Relaxed structures: Fm-3m NbN(100) on P-4m2 AlInP2(100) [zincblende (110)]

12 cells of NbN(100) on 5 of AlInP2(100), with [02-1] along [02-1]; the film is strained by +1.5% and −3.7% in the plane and +0.7% along its normal. The learned potential PET-MAD placed the film on the substrate, for up to three pairs of terminations. DFT then relaxed up to 6 Å on each side of the interface, with the rest of the substrate held and the rest of the film rigid, and the same atoms of each slab alone.

The interface (25 Al, 25 In, 72 N, 72 Nb and 50 P atoms), relaxed in r2SCAN+rVV10:
244
Lattice="-7.9992 5.688 0 -3.9996 -11.3759 0 0 0 46.08" pbc="T T F"
P -4.002 -9.929 7.025
P -8.002 -4.241 7.025
P -4.002 -4.241 7.025
P -8.002 1.447 7.025
P -4.002 1.447 7.025
Al -6.002 -8.902 7.699
Al -10.001 -3.214 7.699
Al -6.002 -3.214 7.699
Al -2.002 -3.214 7.699
Al -6.002 2.474 7.699
In -3.998 -11.355 9.15
In -7.998 -5.667 9.15
In -3.998 -5.667 9.15
In -7.998 0.021 9.15
In -3.998 0.021 9.15
P -5.999 -7.213 9.317
P -9.999 -1.525 9.317
P -5.999 -1.525 9.317
P -2 -1.525 9.317
P -5.999 4.163 9.317
P -3.999 -9.85 11.237
P -7.998 -4.162 11.237
P -3.999 -4.162 11.237
P -7.998 1.526 11.237
P -3.999 1.526 11.237
Al -5.998 -8.547 11.294
Al -9.998 -2.859 11.294
Al -5.998 -2.859 11.294
Al -1.998 -2.859 11.294
Al -5.998 2.829 11.294
P -5.999 -7.238 13.266
In -7.999 -5.688 13.266
In -4 -5.688 13.266
P -9.999 -1.55 13.266
P -5.999 -1.55 13.266
P -2 -1.55 13.266
In -7.999 0 13.266
In -4 0 13.266
In 0 0 13.266
P -5.999 4.138 13.266
P -4 -9.826 15.266
Al -5.999 -8.532 15.266
P -7.999 -4.138 15.266
P -4 -4.138 15.266
Al -9.999 -2.844 15.266
Al -5.999 -2.844 15.266
Al -2 -2.844 15.266
P -7.999 1.55 15.266
P -4 1.55 15.266
Al -5.999 2.844 15.266
P -5.999 -7.238 17.265
In -7.999 -5.688 17.265
In -4 -5.688 17.265
P -9.999 -1.55 17.265
P -5.999 -1.55 17.265
P -2 -1.55 17.265
In -7.999 0 17.265
In -4 0 17.265
In 0 0 17.265
P -5.999 4.138 17.265
P -4 -9.826 19.265
Al -5.999 -8.532 19.265
P -7.999 -4.138 19.265
P -4 -4.138 19.265
Al -9.999 -2.844 19.265
Al -5.999 -2.844 19.265
Al -2 -2.844 19.265
P -7.999 1.55 19.265
P -4 1.55 19.265
Al -5.999 2.844 19.265
In -7.999 -5.705 21.242
In -3.999 -5.744 21.229
P -9.971 -1.557 21.242
In -0.031 -0.009 21.248
P -6.024 -7.256 21.279
P -5.966 -1.56 21.294
P -2.018 -1.543 21.271
In -7.971 -0.015 21.257
In -3.998 0.062 21.325
P -6.019 4.138 21.283
P -4.06 -9.743 23.148
P -3.924 -4.191 23.196
Al -10.002 -2.897 23.204
Al -1.966 -2.887 23.243
P -7.976 -4.152 23.252
Al -5.909 -2.914 23.274
P -7.99 1.482 23.289
Al -6.113 2.913 23.337
Al -6.003 -8.403 23.386
P -4.051 1.664 23.398
In -8.138 -5.878 25.05
In -4.027 -0.293 24.982
In -4.29 -11.078 25.246
P -1.975 -1.631 25.234
In -8.017 -0.228 25.162
In -3.671 -5.558 25.301
P -9.947 -1.855 25.251
P -5.868 -7.03 25.374
P -6.009 -1.835 25.387
P -6.334 4.208 25.35
N -8.167 -4.471 27.515
N -11.177 -3.5 27.623
N -6.13 1.168 27.623
N -9.082 2.155 27.681
Nb -9.342 -2.607 27.773
N -3.067 0.246 27.831
Nb -4.964 -10.144 27.913
Nb -4.295 -7.343 27.927
Nb -10.139 -5.407 27.911
Nb -6.248 -3.532 27.891
N -4.199 -2.619 27.852
Nb -2.178 -1.766 27.858
Nb -5.152 -0.744 27.923
Nb -7.034 3.107 27.9
N -6.197 -8.373 28.048
N -9.068 -7.329 28.005
Nb -7.056 -6.384 27.951
N -5.141 -5.381 27.973
Nb -3.113 -4.442 27.983
N -7.234 -1.639 28.048
N -10.12 -0.674 28.029
Nb -8.057 0.381 27.954
Nb -4.246 2.069 28.034
N -8.144 4.964 28.026
Nb -8.101 -4.483 29.813
Nb -11.173 -3.588 29.897
Nb -6.125 1.257 29.929
Nb -9.226 2.11 29.941
N -10.041 -5.444 30.044
N -9.21 -2.632 30.038
Nb -4.066 -2.505 30.039
Nb -3.242 0.109 29.984
N -5.24 -10.195 30.147
N -4.006 -7.306 30.079
N -7.285 -6.434 30.124
Nb -5.261 -5.518 30.138
N -6.112 -3.518 30.062
N -2.022 -1.625 30.12
N -5.288 -0.713 30.11
Nb -10.031 -0.632 30.145
N -8.065 0.291 30.126
N -4.046 2.117 30.135
N -7.289 3.089 30.095
Nb -6.039 -8.216 30.182
Nb -9.244 -7.448 30.155
N -3.256 -4.52 30.162
Nb -7.285 -1.677 30.19
Nb -8.058 5.08 30.202
N -8.288 -4.489 32.175
N -11.008 -3.527 32.189
N -6.297 1.162 32.208
N -9.006 2.125 32.24
Nb -4.222 -7.476 32.303
N -9.009 -7.303 32.341
N -2.319 -6.381 32.337
Nb -7.07 -6.249 32.335
Nb -10.235 -5.5 32.307
N -4.978 -5.451 32.335
Nb -6.242 -3.705 32.338
N -4.325 -2.604 32.27
Nb -9.077 -2.485 32.333
Nb -8.231 0.097 32.331
N -3.022 0.256 32.261
Nb -7.051 3.143 32.313
Nb -5.036 -10.091 32.358
N -6.304 -8.311 32.356
Nb -3.051 -4.344 32.363
Nb -2.256 -1.793 32.358
N -6.982 -1.682 32.35
N -0.294 -0.752 32.367
Nb -5.071 -0.576 32.374
Nb -4.281 2.022 32.359
N -5.173 -10.196 34.498
Nb -6.174 -8.299 34.497
Nb -9.174 -7.351 34.497
N -4.173 -7.352 34.498
N -7.173 -6.404 34.498
N -10.173 -5.456 34.498
Nb -5.174 -5.455 34.497
Nb -8.174 -4.507 34.497
N -3.174 -4.508 34.498
Nb -11.173 -3.559 34.497
N -6.173 -3.56 34.498
N -9.173 -2.612 34.498
Nb -4.174 -2.611 34.497
Nb -7.174 -1.663 34.497
N -2.174 -1.664 34.498
Nb -10.174 -0.715 34.497
N -5.173 -0.716 34.498
N -8.173 0.232 34.498
Nb -3.174 0.233 34.497
Nb -6.174 1.181 34.497
Nb -9.174 2.129 34.497
N -4.173 2.128 34.498
N -7.173 3.076 34.498
Nb -8.174 4.973 34.497
N -6.167 -8.296 36.667
N -9.167 -7.349 36.667
N -5.167 -5.453 36.667
N -8.167 -4.505 36.667
N -11.167 -3.557 36.667
N -4.167 -2.609 36.667
N -7.167 -1.661 36.667
N -10.167 -0.713 36.667
N -3.167 0.235 36.667
N -6.167 1.183 36.667
N -9.167 2.131 36.667
N -8.167 4.975 36.667
Nb -5.169 -10.191 36.873
Nb -4.169 -7.347 36.873
Nb -7.169 -6.399 36.873
Nb -10.169 -5.452 36.873
Nb -3.169 -4.504 36.873
Nb -6.169 -3.555 36.873
Nb -9.169 -2.607 36.873
Nb -2.169 -1.66 36.873
Nb -5.169 -0.712 36.873
Nb -8.169 0.236 36.873
Nb -4.169 2.133 36.873
Nb -7.169 3.08 36.873
Nb -6.172 -8.298 38.799
Nb -9.172 -7.35 38.799
Nb -5.172 -5.454 38.799
Nb -8.172 -4.506 38.799
Nb -11.172 -3.558 38.799
Nb -4.172 -2.61 38.799
Nb -7.172 -1.662 38.799
Nb -10.172 -0.714 38.799
Nb -3.172 0.234 38.799
Nb -6.172 1.182 38.799
Nb -9.172 2.13 38.799
Nb -8.172 4.974 38.799
N -5.17 -10.195 39.083
N -4.17 -7.351 39.083
N -7.17 -6.403 39.083
N -10.169 -5.455 39.083
N -3.17 -4.507 39.083
N -6.17 -3.559 39.083
N -9.169 -2.611 39.083
N -2.17 -1.663 39.083
N -5.17 -0.715 39.083
N -8.169 0.233 39.083
N -4.17 2.129 39.083
N -7.169 3.077 39.083

The strained slab of Fm-3m NbN(100) alone (72 N and 72 Nb atoms), relaxed in r2SCAN+rVV10:
144
Lattice="-7.9992 5.688 0 -3.9996 -11.3759 0 0 0 25.6" pbc="T T F"
N -6.228 -8.408 7.085
N -9.268 -7.478 7.083
N -5.269 -5.582 7.085
N -8.227 -4.616 7.085
N -11.268 -3.686 7.084
N -4.228 -2.72 7.084
N -7.268 -1.79 7.085
N -10.227 -0.824 7.084
N -3.268 0.106 7.084
N -6.228 1.072 7.084
N -9.268 2.002 7.084
N -8.228 4.864 7.084
Nb -5.279 -10.325 7.426
Nb -4.216 -7.456 7.425
Nb -7.28 -6.533 7.426
Nb -10.217 -5.56 7.425
Nb -3.279 -4.637 7.426
Nb -6.215 -3.664 7.425
Nb -9.279 -2.741 7.426
Nb -2.217 -1.769 7.425
Nb -5.278 -0.845 7.426
Nb -8.216 0.128 7.425
Nb -4.218 2.023 7.425
Nb -7.278 2.948 7.426
Nb -6.358 -8.509 9.409
Nb -9.145 -7.38 9.412
Nb -2.358 -6.613 9.409
Nb -5.146 -5.483 9.412
Nb -8.358 -4.717 9.409
Nb -11.145 -3.587 9.412
Nb -4.358 -2.821 9.409
Nb -7.145 -1.692 9.412
Nb -0.359 -0.925 9.409
Nb -3.146 0.204 9.412
Nb -6.358 0.971 9.409
Nb -9.145 2.1 9.412
N -5.116 -10.287 9.517
N -4.388 -7.496 9.513
N -7.116 -6.496 9.517
N -10.387 -5.6 9.513
N -3.116 -4.6 9.517
N -6.388 -3.704 9.514
N -9.116 -2.704 9.517
N -2.388 -1.808 9.513
N -5.116 -0.808 9.517
N -8.387 0.088 9.513
N -4.388 1.984 9.513
N -7.116 2.984 9.517
N -6.38 -8.433 11.636
N -9.092 -7.454 11.637
N -2.38 -6.537 11.636
N -5.093 -5.557 11.637
N -8.379 -4.641 11.636
N -11.092 -3.661 11.637
N -4.38 -2.745 11.636
N -7.092 -1.765 11.637
N -0.38 -0.849 11.636
N -3.093 0.13 11.637
N -6.38 1.047 11.636
N -9.092 2.027 11.637
Nb -5.129 -10.196 11.773
Nb -4.342 -7.584 11.766
Nb -7.128 -6.404 11.773
Nb -10.341 -5.689 11.766
Nb -3.129 -4.508 11.773
Nb -6.341 -3.792 11.766
Nb -9.128 -2.613 11.773
Nb -2.342 -1.897 11.766
Nb -5.129 -0.716 11.773
Nb -8.341 0 11.766
Nb -4.341 1.895 11.766
Nb -7.129 3.076 11.773
N -5.264 -10.316 13.896
Nb -6.264 -8.419 13.895
Nb -9.264 -7.471 13.895
N -4.264 -7.472 13.896
N -7.263 -6.524 13.896
N -10.263 -5.576 13.896
Nb -5.264 -5.575 13.895
Nb -8.264 -4.627 13.895
N -3.264 -4.628 13.896
Nb -11.264 -3.679 13.895
N -6.264 -3.68 13.896
N -9.263 -2.732 13.896
Nb -4.264 -2.731 13.895
Nb -7.264 -1.783 13.895
N -2.264 -1.784 13.896
Nb -10.264 -0.835 13.895
N -5.264 -0.836 13.896
N -8.263 0.112 13.896
Nb -3.264 0.113 13.895
Nb -6.264 1.061 13.895
Nb -9.264 2.009 13.895
N -4.264 2.008 13.896
N -7.263 2.956 13.896
Nb -8.264 4.853 13.895
N -6.257 -8.417 16.065
N -9.257 -7.469 16.065
N -5.258 -5.573 16.065
N -8.257 -4.625 16.065
N -11.257 -3.677 16.065
N -4.258 -2.729 16.065
N -7.257 -1.781 16.065
N -10.257 -0.833 16.065
N -3.258 0.115 16.065
N -6.258 1.063 16.065
N -9.257 2.011 16.065
N -8.257 4.855 16.065
Nb -5.26 -10.312 16.271
Nb -4.26 -7.468 16.271
Nb -7.259 -6.52 16.271
Nb -10.259 -5.572 16.271
Nb -3.26 -4.624 16.271
Nb -6.259 -3.676 16.271
Nb -9.259 -2.728 16.271
Nb -2.26 -1.78 16.271
Nb -5.26 -0.832 16.271
Nb -8.259 0.116 16.271
Nb -4.26 2.012 16.271
Nb -7.259 2.96 16.271
Nb -6.263 -8.419 18.197
Nb -9.262 -7.471 18.197
Nb -5.263 -5.575 18.197
Nb -8.262 -4.627 18.197
Nb -11.262 -3.679 18.197
Nb -4.263 -2.731 18.197
Nb -7.262 -1.783 18.197
Nb -10.262 -0.835 18.197
Nb -3.263 0.113 18.197
Nb -6.263 1.061 18.197
Nb -9.262 2.009 18.197
Nb -8.262 4.853 18.197
N -5.26 -10.315 18.481
N -4.26 -7.471 18.481
N -7.26 -6.523 18.481
N -10.26 -5.575 18.481
N -3.26 -4.627 18.481
N -6.26 -3.679 18.481
N -9.26 -2.731 18.481
N -2.26 -1.783 18.481
N -5.26 -0.835 18.481
N -8.26 0.113 18.481
N -4.26 2.009 18.481
N -7.26 2.957 18.481
